Relaxed structures from a DFT study of these cases:
- tetrakis(dimethylamido)hafnium adsorbed on a full inhibitor layer of butanal (bound by butanal → C4H7O* + ½ H2; 3.8 per nm²) on bare Ru(0001)
- the reaction [C4H7O]* + Hf(NMe2)4 → NMe2* + [C4H7O]Hf(NMe2)3* (Hf(NMe2)4 = tetrakis(dimethylamido)hafnium) at a full inhibitor layer of butanal (bound by butanal → C4H7O* + ½ H2; 3.8 per nm²) on bare Ru(0001)
- the reaction Hf(NMe2)4 → C8H23HfN4* + H* (by C-H scission; Hf(NMe2)4 = tetrakis(dimethylamido)hafnium) at a full inhibitor layer of butanal (bound by butanal → C4H7O* + ½ H2; 3.8 per nm²) on bare Ru(0001)
- the reaction Hf(NMe2)4 → Hf(NMe2)3* + NMe2* (Hf(NMe2)4 = tetrakis(dimethylamido)hafnium) at a full inhibitor layer of butanal (bound by butanal → C4H7O* + ½ H2; 3.8 per nm²) on bare Ru(0001)
- tetrakis(dimethylamido)hafnium adsorbed on a full inhibitor layer of butanal (bound by butanal → C4H7O* + ½ H2; 3.8 per nm²), less one molecule per cell, on bare Ru(0001)
- the reaction Hf(NMe2)4 → Hf(NMe2)3* + NMe2* (Hf(NMe2)4 = tetrakis(dimethylamido)hafnium) at a full inhibitor layer of butanal (bound by butanal → C4H7O* + ½ H2; 3.8 per nm²), less one molecule per cell, on bare Ru(0001)
- the reaction [C4H7O]* + Hf(NMe2)4 → NMe2* + [C4H7O]Hf(NMe2)3* (Hf(NMe2)4 = tetrakis(dimethylamido)hafnium) at a full inhibitor layer of butanal (bound by butanal → C4H7O* + ½ H2; 3.8 per nm²), less one molecule per cell, on bare Ru(0001)
- the reaction Hf(NMe2)4 → C8H23HfN4* + H* (by C-H scission; Hf(NMe2)4 = tetrakis(dimethylamido)hafnium) at a full inhibitor layer of butanal (bound by butanal → C4H7O* + ½ H2; 3.8 per nm²), less one molecule per cell, on bare Ru(0001)

They can include metastable forms and reference structures, such as a clean host or a free molecule. Learned potentials proposed many of the starting structures, and made any amorphous part.

A slab (C28H59HfN4O5Ru100), relaxed in r2SCAN+rVV10 with the first 50 atoms held:
197
Lattice="13.485 0 0 -6.7425 11.6784 0 0 0 30" pbc="T T F"
Ru 0 1.557 6
Ru 2.697 1.557 6
Ru 5.394 1.557 6
Ru 8.091 1.557 6
Ru 10.788 1.557 6
Ru -1.349 3.893 6
Ru 1.348 3.893 6
Ru 4.045 3.893 6
Ru 6.742 3.893 6
Ru 9.439 3.893 6
Ru -2.697 6.229 6
Ru 0 6.229 6
Ru 2.697 6.229 6
Ru 5.394 6.229 6
Ru 8.091 6.229 6
Ru -4.046 8.564 6
Ru -1.349 8.564 6
Ru 1.348 8.564 6
Ru 4.045 8.564 6
Ru 6.742 8.564 6
Ru -5.394 10.9 6
Ru -2.697 10.9 6
Ru 0 10.9 6
Ru 2.697 10.9 6
Ru 5.394 10.9 6
Ru 1.348 0.779 8.126
Ru 4.045 0.779 8.126
Ru 6.742 0.779 8.126
Ru 9.439 0.779 8.126
Ru 12.136 0.779 8.126
Ru 0 3.114 8.126
Ru 2.697 3.114 8.126
Ru 5.394 3.114 8.126
Ru 8.091 3.114 8.126
Ru 10.788 3.114 8.126
Ru -1.349 5.45 8.126
Ru 1.348 5.45 8.126
Ru 4.045 5.45 8.126
Ru 6.742 5.45 8.126
Ru 9.439 5.45 8.126
Ru -2.697 7.786 8.126
Ru 0 7.786 8.126
Ru 2.697 7.786 8.126
Ru 5.394 7.786 8.126
Ru 8.091 7.786 8.126
Ru -4.046 10.121 8.126
Ru -1.349 10.121 8.126
Ru 1.348 10.121 8.126
Ru 4.045 10.121 8.126
Ru 6.742 10.121 8.126
Ru 5.404 1.543 10.225
Ru 2.684 1.554 10.231
Ru 10.788 1.564 10.231
Ru 4.038 3.886 10.24
Ru 2.682 6.234 10.248
Ru 5.4 6.221 10.233
Ru 8.07 6.235 10.25
Ru 6.76 8.549 10.245
Ru -1.35 8.552 10.234
Ru 4.045 8.563 10.24
Ru -2.696 10.868 10.232
Ru -0.012 10.904 10.243
Ru 5.389 10.892 10.237
Ru -0.001 1.562 10.279
Ru 8.093 1.558 10.264
Ru -1.348 3.877 10.28
Ru 1.345 3.888 10.265
Ru 6.729 3.899 10.252
Ru 9.445 3.881 10.259
Ru -2.699 6.238 10.268
Ru 0.003 6.219 10.254
Ru -4.048 8.552 10.264
Ru 1.351 8.562 10.253
Ru -5.408 10.892 10.268
Ru 2.69 10.906 10.259
Ru 4.002 0.711 12.313
Ru 1.36 0.758 12.296
Ru 6.746 0.769 12.273
Ru 12.142 0.782 12.273
Ru 2.755 3.105 12.297
Ru 5.314 3.076 12.285
Ru 8.037 3.129 12.293
Ru -1.367 5.437 12.282
Ru 4.036 5.447 12.261
Ru 1.344 5.45 12.32
Ru 9.439 5.457 12.28
Ru 0.035 7.776 12.3
Ru 2.713 7.802 12.31
Ru 8.111 7.765 12.317
Ru -4.078 10.079 12.293
Ru -1.31 10.116 12.305
Ru 1.353 10.137 12.272
Ru 4.102 10.144 12.275
Ru 6.686 10.141 12.331
Ru 9.397 0.753 12.378
Ru 0.008 3.099 12.402
Ru 10.752 3.09 12.355
Ru 6.724 5.365 12.404
Ru -2.685 7.742 12.4
Ru 5.348 7.77 12.419
H 6.728 6.935 13.312
O 4.04 2.773 14.117
H 7.739 3.497 14.122
C -1.21 8.504 14.137
O 5.177 10.002 14.137
H -0.14 7.994 14.15
H 3.151 8.318 14.215
C 2.959 0.573 14.256
H 1.992 1.127 14.267
C 4.109 1.432 14.341
C 6.951 4.365 14.3
C 4.144 7.772 14.262
O -1.186 9.795 14.34
H -3.961 10.042 14.323
C 10.258 1.435 14.381
O 10.418 2.754 14.366
O 1.194 5.318 14.361
C 5.248 8.682 14.405
C 1.101 4.019 14.501
H 9.275 5.363 14.519
H -0.871 5.973 14.476
C 9.009 0.779 14.562
H 11.158 0.825 14.587
C -0.095 3.279 14.647
H 6.041 3.824 14.587
H 3.711 5.664 14.615
C -2.24 7.601 14.571
H 2.04 3.5 14.742
H 8.17 1.444 14.777
H -1.013 3.842 14.769
H 8.331 6.855 14.756
H 1.37 10.517 14.834
H -0.386 1.14 14.943
H 4.968 1.099 14.93
C -3.828 10.934 14.998
H -2.453 5.493 15.083
C -1.716 6.292 15.111
H -3.035 8.072 15.149
H 6.064 8.394 15.07
H 3.117 10.571 15.098
C 8.573 5.88 15.22
C 4.084 6.555 15.158
C 2.188 11.122 15.262
N 7.426 5.06 15.437
H -2.85 10.74 15.442
C -0.031 2.021 15.49
H 5.099 6.314 15.492
H -5.929 10.918 15.546
H 1.016 1.814 15.731
H 2.141 7.02 15.972
C -4.949 10.83 16.023
H 9.126 6.058 16.151
C 3.152 6.824 16.336
C -1.165 6.428 16.531
H -4.905 9.861 16.528
H 11.618 2.323 16.585
H -0.39 7.197 16.577
H 4.168 4.101 16.667
C -0.811 2.153 16.793
H 3.938 2.364 16.756
H 9.201 3.161 16.795
C 1.937 11.293 16.76
H -4.863 11.611 16.784
H 7.753 0.165 16.94
H -0.727 5.485 16.87
H 3.498 7.697 16.898
H 3.101 5.976 17.021
H 9.498 0.173 17.223
H -1.96 6.708 17.23
H 7.279 7.598 17.165
C 4.29 3.234 17.327
H 1.857 10.324 17.26
H -0.719 1.246 17.395
H -0.446 2.995 17.388
Hf 6.869 4.688 17.419
H 10.497 4.117 17.514
H 5.717 8.294 17.613
N 5.673 3.081 17.741
C 9.58 3.554 17.747
H 5.61 0.976 17.907
C 6.532 7.644 17.967
H 3.614 3.366 18.187
N 6.061 6.318 18.31
H 9.87 2.695 18.37
N 8.597 4.394 18.407
C 5.877 1.866 18.497
H 6.922 1.773 18.798
H 7.002 8.145 18.826
H 4.215 6.962 19.124
H 5.258 1.845 19.407
C 5.087 6.344 19.38
H 10.011 5.555 19.466
C 9.101 4.96 19.638
H 4.732 5.334 19.599
H 8.35 5.609 20.092
H 5.518 6.758 20.304
H 9.361 4.176 20.363

A slab (C20H35O5Ru100), relaxed in r2SCAN+rVV10 with the first 50 atoms held:
160
Lattice="13.485 0 0 -6.7425 11.6784 0 0 0 25" pbc="T T F"
Ru 0 1.557 6
Ru 2.697 1.557 6
Ru 5.394 1.557 6
Ru 8.091 1.557 6
Ru 10.788 1.557 6
Ru -1.349 3.893 6
Ru 1.348 3.893 6
Ru 4.045 3.893 6
Ru 6.742 3.893 6
Ru 9.439 3.893 6
Ru -2.697 6.229 6
Ru 0 6.229 6
Ru 2.697 6.229 6
Ru 5.394 6.229 6
Ru 8.091 6.229 6
Ru -4.046 8.564 6
Ru -1.349 8.564 6
Ru 1.348 8.564 6
Ru 4.045 8.564 6
Ru 6.742 8.564 6
Ru -5.394 10.9 6
Ru -2.697 10.9 6
Ru 0 10.9 6
Ru 2.697 10.9 6
Ru 5.394 10.9 6
Ru 1.348 0.779 8.126
Ru 4.045 0.779 8.126
Ru 6.742 0.779 8.126
Ru 9.439 0.779 8.126
Ru 12.136 0.779 8.126
Ru 0 3.114 8.126
Ru 2.697 3.114 8.126
Ru 5.394 3.114 8.126
Ru 8.091 3.114 8.126
Ru 10.788 3.114 8.126
Ru -1.349 5.45 8.126
Ru 1.348 5.45 8.126
Ru 4.045 5.45 8.126
Ru 6.742 5.45 8.126
Ru 9.439 5.45 8.126
Ru -2.697 7.786 8.126
Ru 0 7.786 8.126
Ru 2.697 7.786 8.126
Ru 5.394 7.786 8.126
Ru 8.091 7.786 8.126
Ru -4.046 10.121 8.126
Ru -1.349 10.121 8.126
Ru 1.348 10.121 8.126
Ru 4.045 10.121 8.126
Ru 6.742 10.121 8.126
Ru 2.688 1.557 10.237
Ru 5.403 1.552 10.247
Ru 8.086 1.565 10.243
Ru 10.798 1.553 10.228
Ru 9.434 3.879 10.25
Ru 5.403 6.212 10.231
Ru -1.347 8.561 10.234
Ru 4.042 8.566 10.238
Ru 6.755 8.556 10.237
Ru -2.691 10.879 10.234
Ru 2.697 10.888 10.24
Ru 5.38 10.894 10.248
Ru -0.005 1.559 10.271
Ru -1.35 3.879 10.276
Ru 1.349 3.889 10.262
Ru 4.045 3.879 10.255
Ru 6.731 3.883 10.279
Ru -2.704 6.238 10.255
Ru 0.004 6.22 10.256
Ru 2.684 6.231 10.258
Ru 8.07 6.234 10.251
Ru -4.056 8.557 10.267
Ru 1.349 8.553 10.269
Ru -5.41 10.896 10.272
Ru -0.014 10.906 10.254
Ru 4.002 0.734 12.332
Ru 9.398 0.742 12.341
Ru 1.354 0.772 12.302
Ru 6.771 0.793 12.305
Ru 12.146 0.783 12.28
Ru 2.764 3.114 12.298
Ru 5.339 3.116 12.339
Ru 10.719 3.119 12.324
Ru 8.132 3.156 12.324
Ru -1.375 5.445 12.268
Ru 1.313 5.441 12.335
Ru 4.06 5.452 12.275
Ru 6.76 5.451 12.296
Ru 9.4 5.484 12.271
Ru 0.004 7.764 12.31
Ru 2.714 7.801 12.314
Ru 8.08 7.75 12.302
Ru -4.076 10.096 12.291
Ru -1.321 10.111 12.314
Ru 1.358 10.114 12.276
Ru 4.099 10.135 12.305
Ru 6.679 10.127 12.332
Ru -0.033 3.094 12.396
Ru 5.377 7.745 12.354
Ru -2.708 7.763 12.378
O 3.931 2.834 14.134
O 9.383 2.893 14.132
O 5.218 9.896 14.145
C 2.87 0.626 14.235
H 1.89 1.177 14.233
C 4.267 7.636 14.243
H -0.359 7.871 14.233
C -1.365 8.452 14.19
C 8.365 0.658 14.272
H 7.364 1.169 14.306
H 3.252 8.136 14.27
O -1.273 9.754 14.339
H -4.074 10.104 14.313
C 4.001 1.501 14.368
C 9.471 1.566 14.369
O 0.94 5.251 14.355
H 3.904 5.472 14.402
C 5.348 8.57 14.383
C 0.796 3.946 14.496
H 1.254 10.191 14.482
C -0.442 3.263 14.585
H -1.453 5.829 14.557
C -2.507 7.674 14.563
H -1.329 3.885 14.682
H 12.41 1.199 14.821
H 1.699 3.399 14.794
H 4.835 1.18 14.997
H 10.327 1.254 14.969
H -3.164 5.669 14.987
C 4.302 6.328 15.003
H 6.201 8.294 15.008
C -3.917 10.993 14.985
C -2.276 6.298 15.125
H -3.298 8.24 15.05
C 1.685 11.044 15.056
H 5.342 6.065 15.22
H 2.735 10.785 15.226
C -0.528 1.98 15.375
H -2.938 10.792 15.421
H 0.475 1.575 15.52
H -6.016 10.974 15.53
H 2.41 6.568 16.018
C -5.037 10.909 16.013
H -0.145 11.325 16.173
C 3.455 6.377 16.271
C 0.911 11.127 16.367
H -4.988 9.958 16.55
H 11.293 2.613 16.621
C -1.859 6.319 16.595
H 1.787 0.037 16.746
C -1.187 2.197 16.735
H -0.932 6.883 16.722
H 3.503 5.427 16.806
H 3.811 7.17 16.933
H 0.977 10.189 16.921
H 8.052 0.251 16.993
H -1.695 5.306 16.968
H -2.631 6.788 17.21
H 12.219 1.259 17.288
H -0.605 2.9 17.336

A slab (C28H59HfN4O5Ru100), relaxed in r2SCAN+rVV10 with the first 50 atoms held:
197
Lattice="13.485 0 0 -6.7425 11.6784 0 0 0 30" pbc="T T F"
Ru 0 1.557 6
Ru 2.697 1.557 6
Ru 5.394 1.557 6
Ru 8.091 1.557 6
Ru 10.788 1.557 6
Ru -1.349 3.893 6
Ru 1.348 3.893 6
Ru 4.045 3.893 6
Ru 6.742 3.893 6
Ru 9.439 3.893 6
Ru -2.697 6.229 6
Ru 0 6.229 6
Ru 2.697 6.229 6
Ru 5.394 6.229 6
Ru 8.091 6.229 6
Ru -4.046 8.564 6
Ru -1.349 8.564 6
Ru 1.348 8.564 6
Ru 4.045 8.564 6
Ru 6.742 8.564 6
Ru -5.394 10.9 6
Ru -2.697 10.9 6
Ru 0 10.9 6
Ru 2.697 10.9 6
Ru 5.394 10.9 6
Ru 1.348 0.779 8.126
Ru 4.045 0.779 8.126
Ru 6.742 0.779 8.126
Ru 9.439 0.779 8.126
Ru 12.136 0.779 8.126
Ru 0 3.114 8.126
Ru 2.697 3.114 8.126
Ru 5.394 3.114 8.126
Ru 8.091 3.114 8.126
Ru 10.788 3.114 8.126
Ru -1.349 5.45 8.126
Ru 1.348 5.45 8.126
Ru 4.045 5.45 8.126
Ru 6.742 5.45 8.126
Ru 9.439 5.45 8.126
Ru -2.697 7.786 8.126
Ru 0 7.786 8.126
Ru 2.697 7.786 8.126
Ru 5.394 7.786 8.126
Ru 8.091 7.786 8.126
Ru -4.046 10.121 8.126
Ru -1.349 10.121 8.126
Ru 1.348 10.121 8.126
Ru 4.045 10.121 8.126
Ru 6.742 10.121 8.126
Ru 8.083 1.542 10.247
Ru 5.392 1.559 10.247
Ru 10.783 1.566 10.228
Ru 1.35 3.89 10.237
Ru 2.691 6.229 10.248
Ru 5.391 6.209 10.233
Ru 8.078 6.226 10.236
Ru 6.75 8.548 10.235
Ru -1.355 8.564 10.234
Ru 4.046 8.56 10.229
Ru -0.022 10.905 10.25
Ru 2.698 10.902 10.245
Ru 5.39 10.887 10.231
Ru 2.707 1.541 10.27
Ru 0.008 1.559 10.261
Ru -1.362 3.882 10.267
Ru 4.045 3.868 10.282
Ru 6.711 3.895 10.267
Ru 9.457 3.886 10.253
Ru -2.702 6.234 10.254
Ru 0.004 6.217 10.253
Ru -4.042 8.56 10.271
Ru 1.346 8.555 10.252
Ru -5.398 10.894 10.267
Ru -2.701 10.911 10.28
Ru 8.072 3.089 12.243
Ru 1.348 0.744 12.281
Ru 6.733 0.773 12.275
Ru 12.148 0.776 12.251
Ru 2.672 3.095 12.302
Ru -1.386 5.42 12.275
Ru 1.345 5.434 12.312
Ru 4.063 5.428 12.281
Ru 6.788 5.441 12.34
Ru 9.369 5.457 12.315
Ru 0.023 7.756 12.302
Ru 2.716 7.789 12.291
Ru 8.09 7.801 12.278
Ru -4.073 10.117 12.306
Ru -1.327 10.104 12.314
Ru 1.363 10.121 12.266
Ru 4.113 10.121 12.255
Ru 6.692 10.125 12.322
Ru 9.393 0.73 12.36
Ru -0.005 3.084 12.364
Ru 5.376 3.113 12.376
Ru 10.759 3.061 12.368
Ru -2.683 7.744 12.383
Ru 5.354 7.744 12.371
Ru 4.039 0.772 12.555
N 8.087 5.426 14.033
H -0.164 7.856 14.149
C -1.226 8.392 14.121
O 5.222 9.94 14.107
C 4.162 7.726 14.212
H 3.187 8.308 14.153
H 1.447 10.234 14.242
H 2.121 3.284 14.325
H 7.894 3.3 14.28
C 1.124 3.819 14.265
O 1.186 5.129 14.344
O -1.193 9.685 14.338
C 10.258 1.206 14.35
C 5.009 1.326 14.444
O 10.461 2.527 14.368
H -1.113 5.745 14.378
H 8.153 7.534 14.404
C 5.291 8.607 14.365
C 8.981 0.582 14.516
H 3.705 5.609 14.518
C -2.295 7.532 14.54
H -4.147 9.811 14.455
H 11.13 0.565 14.565
O 5.302 2.706 14.641
C -0.044 3.053 14.554
H 5.858 0.679 14.704
C 3.699 0.828 14.731
H -0.446 0.917 14.656
H 8.155 1.225 14.82
C 8.1 4.23 14.845
H 2.979 1.628 14.882
H -0.902 3.647 14.854
H -2.774 5.464 14.928
C 8.08 6.568 14.937
H 3.1 10.345 14.891
C 2.118 10.818 14.941
C -1.93 6.151 15.018
C 3.998 6.51 15.099
H -3.054 8.043 15.128
H 6.077 8.327 15.066
H -5.34 10.902 15.182
C 0.02 1.713 15.253
H 1.062 1.395 15.354
H 9.056 4.079 15.357
C -4.388 10.401 15.365
H 7.156 6.581 15.528
H 7.292 4.319 15.591
H 4.954 6.264 15.576
H 8.931 6.525 15.629
H 1.982 7.063 15.611
C -3.252 11.35 15.689
H -2.328 10.779 15.772
C 2.897 6.766 16.126
H -4.533 9.663 16.161
H 2.231 2.992 16.325
C 1.464 10.551 16.289
C -1.38 6.138 16.445
H 1.249 9.486 16.399
H 0.523 11.096 16.372
H 11.761 1.977 16.493
H -0.48 6.754 16.518
C -0.663 1.752 16.619
H 3.298 0.122 16.676
Hf 5.518 3.114 16.695
H 2.659 5.869 16.699
H -1.122 5.123 16.757
H 3.192 7.563 16.814
H 8.513 2.632 16.948
H 12.916 0.793 17.134
H -2.123 6.536 17.143
H 2.124 10.846 17.107
H -0.236 2.529 17.256
C 2.395 2.868 17.392
H 8.298 4.684 17.48
N 6.704 1.72 17.563
N 6.182 4.863 17.585
H 8.706 1.058 17.682
H 1.952 1.911 17.701
C 8.125 1.983 17.736
N 3.797 2.935 17.714
H 7.704 6.315 17.79
H 1.836 3.666 17.904
H 5.382 6.8 17.888
C 7.523 5.25 17.991
H 4.22 5.48 18.068
C 5.252 5.767 18.247
H 5.184 0.496 18.349
H 0.056 11.458 18.391
C 6.241 0.716 18.506
H 8.339 2.454 18.707
H 7.661 5.103 19.073
C 3.99 2.939 19.158
H 5.423 5.782 19.334
H 5.045 3.055 19.42
H 6.375 1.045 19.548
H 3.632 2.004 19.608
H 3.439 3.768 19.622

A slab (C28H59HfN4O5Ru100), relaxed in r2SCAN+rVV10 with the first 50 atoms held:
197
Lattice="13.485 0 0 -6.7425 11.6784 0 0 0 30" pbc="T T F"
Ru 0 1.557 6
Ru 2.697 1.557 6
Ru 5.394 1.557 6
Ru 8.091 1.557 6
Ru 10.788 1.557 6
Ru -1.349 3.893 6
Ru 1.348 3.893 6
Ru 4.045 3.893 6
Ru 6.742 3.893 6
Ru 9.439 3.893 6
Ru -2.697 6.229 6
Ru 0 6.229 6
Ru 2.697 6.229 6
Ru 5.394 6.229 6
Ru 8.091 6.229 6
Ru -4.046 8.564 6
Ru -1.349 8.564 6
Ru 1.348 8.564 6
Ru 4.045 8.564 6
Ru 6.742 8.564 6
Ru -5.394 10.9 6
Ru -2.697 10.9 6
Ru 0 10.9 6
Ru 2.697 10.9 6
Ru 5.394 10.9 6
Ru 1.348 0.779 8.126
Ru 4.045 0.779 8.126
Ru 6.742 0.779 8.126
Ru 9.439 0.779 8.126
Ru 12.136 0.779 8.126
Ru 0 3.114 8.126
Ru 2.697 3.114 8.126
Ru 5.394 3.114 8.126
Ru 8.091 3.114 8.126
Ru 10.788 3.114 8.126
Ru -1.349 5.45 8.126
Ru 1.348 5.45 8.126
Ru 4.045 5.45 8.126
Ru 6.742 5.45 8.126
Ru 9.439 5.45 8.126
Ru -2.697 7.786 8.126
Ru 0 7.786 8.126
Ru 2.697 7.786 8.126
Ru 5.394 7.786 8.126
Ru 8.091 7.786 8.126
Ru -4.046 10.121 8.126
Ru -1.349 10.121 8.126
Ru 1.348 10.121 8.126
Ru 4.045 10.121 8.126
Ru 6.742 10.121 8.126
Ru 5.394 1.559 10.236
Ru 10.779 1.564 10.225
Ru 1.351 3.89 10.239
Ru 9.448 3.889 10.249
Ru 0.007 6.215 10.25
Ru 5.386 6.213 10.233
Ru 8.078 6.224 10.239
Ru 6.751 8.548 10.238
Ru -1.353 8.557 10.225
Ru 1.354 8.557 10.248
Ru 4.048 8.561 10.24
Ru -0.014 10.901 10.242
Ru 5.392 10.887 10.231
Ru 2.698 1.545 10.255
Ru 8.085 1.542 10.262
Ru 0.006 1.561 10.263
Ru -1.354 3.881 10.264
Ru 4.05 3.868 10.281
Ru 6.708 3.893 10.276
Ru -2.705 6.233 10.254
Ru 2.694 6.228 10.251
Ru -4.044 8.561 10.279
Ru -5.399 10.896 10.261
Ru -2.7 10.9 10.265
Ru 2.688 10.903 10.259
Ru 1.338 0.76 12.273
Ru 6.737 0.757 12.273
Ru 12.132 0.784 12.259
Ru 2.683 3.097 12.308
Ru 8.064 3.096 12.257
Ru 10.772 3.087 12.331
Ru -1.379 5.423 12.273
Ru 1.363 5.439 12.311
Ru 4.077 5.423 12.281
Ru 6.777 5.448 12.35
Ru 9.359 5.452 12.323
Ru 0.04 7.747 12.293
Ru 2.72 7.799 12.307
Ru 8.087 7.799 12.285
Ru -4.08 10.107 12.31
Ru -1.307 10.085 12.286
Ru 1.355 10.121 12.269
Ru 4.099 10.132 12.266
Ru 6.687 10.129 12.33
Ru 9.394 0.737 12.386
Ru 0.01 3.085 12.379
Ru 5.361 3.087 12.375
Ru -2.677 7.741 12.384
Ru 5.352 7.745 12.383
Ru 4.023 0.745 12.466
N 8.065 5.417 14.042
H -0.128 7.764 14.136
C -1.17 8.341 14.093
O 5.306 10 14.076
H 7.751 3.296 14.248
H 3.252 8.379 14.197
C 10.407 1.39 14.301
O 10.551 2.713 14.326
H 2.196 3.34 14.339
C 1.196 3.875 14.27
C 4.223 7.799 14.265
O -1.079 9.64 14.299
H -4.491 10.512 14.343
C 4.895 0.982 14.414
O 1.252 5.185 14.353
H -1.142 5.706 14.358
C 5.364 8.668 14.35
H 11.331 0.786 14.455
C -2.268 7.528 14.536
H 8.223 7.512 14.453
H 5.697 0.258 14.617
C 3.514 0.585 14.579
C 9.176 0.724 14.582
C 0.041 3.098 14.58
O 5.251 2.321 14.708
H -0.112 0.924 14.81
C 7.987 4.207 14.844
H 2.868 1.408 14.874
H 8.364 1.393 14.872
H -0.825 3.69 14.859
H -2.799 5.47 14.943
H 3.493 5.859 14.856
C -1.937 6.138 15.013
C 8.092 6.541 14.967
H 6.169 8.393 15.032
H -2.855 10.209 14.981
H 3.282 10.49 15.005
C -3.691 10.899 15.036
H -3.009 8.06 15.131
H 1.52 10.516 15.07
C 4.098 6.676 15.27
C 2.426 11.087 15.323
C 0.164 1.817 15.388
H 8.926 4.003 15.366
H 5.088 6.263 15.496
H 7.162 6.587 15.547
H 7.152 4.269 15.554
H 1.211 1.669 15.666
H 8.926 6.444 15.674
H 3.189 4.288 16.325
H 2.417 7.577 16.291
H -1.079 10.534 16.274
H 11.758 2.059 16.424
C -1.355 6.121 16.427
C -4.318 10.849 16.429
H -0.429 6.7 16.47
C 3.424 7.223 16.53
H -5.238 11.431 16.489
C -0.678 1.876 16.662
H -4.559 9.815 16.693
Hf 5.122 2.11 16.762
H 1.633 3.627 16.822
H -1.134 5.101 16.75
C 2.499 11.298 16.837
H 3.993 8.067 16.929
H 10.143 0.178 17.101
H -2.066 6.559 17.134
H 8.375 0.178 17.2
H 12.876 0.94 17.223
C 2.663 3.804 17.155
H -3.621 11.236 17.175
H -0.346 2.686 17.316
H 3.336 6.47 17.312
C -0.946 10.684 17.343
H 8.065 2.32 17.424
H 2.525 10.34 17.364
N 3.329 2.584 17.558
N 6.327 3.502 17.64
H 8.372 4.047 17.629
H 0.038 10.281 17.618
N 5.683 0.403 17.71
H 6.506 5.599 17.831
C 7.718 3.219 17.94
H -1.699 10.076 17.868
H 2.614 4.523 17.986
H 4.87 4.96 18.049
C 5.923 4.756 18.236
H 1.635 1.648 18.407
C 2.654 1.956 18.675
H 3.194 1.068 19.006
H 7.875 3.07 19.02
C 5.949 0.567 19.134
H 6.079 4.755 19.326
H 6.975 0.257 19.385
H 5.825 1.607 19.447
H 2.575 2.646 19.528
H -1.477 11.629 19.736
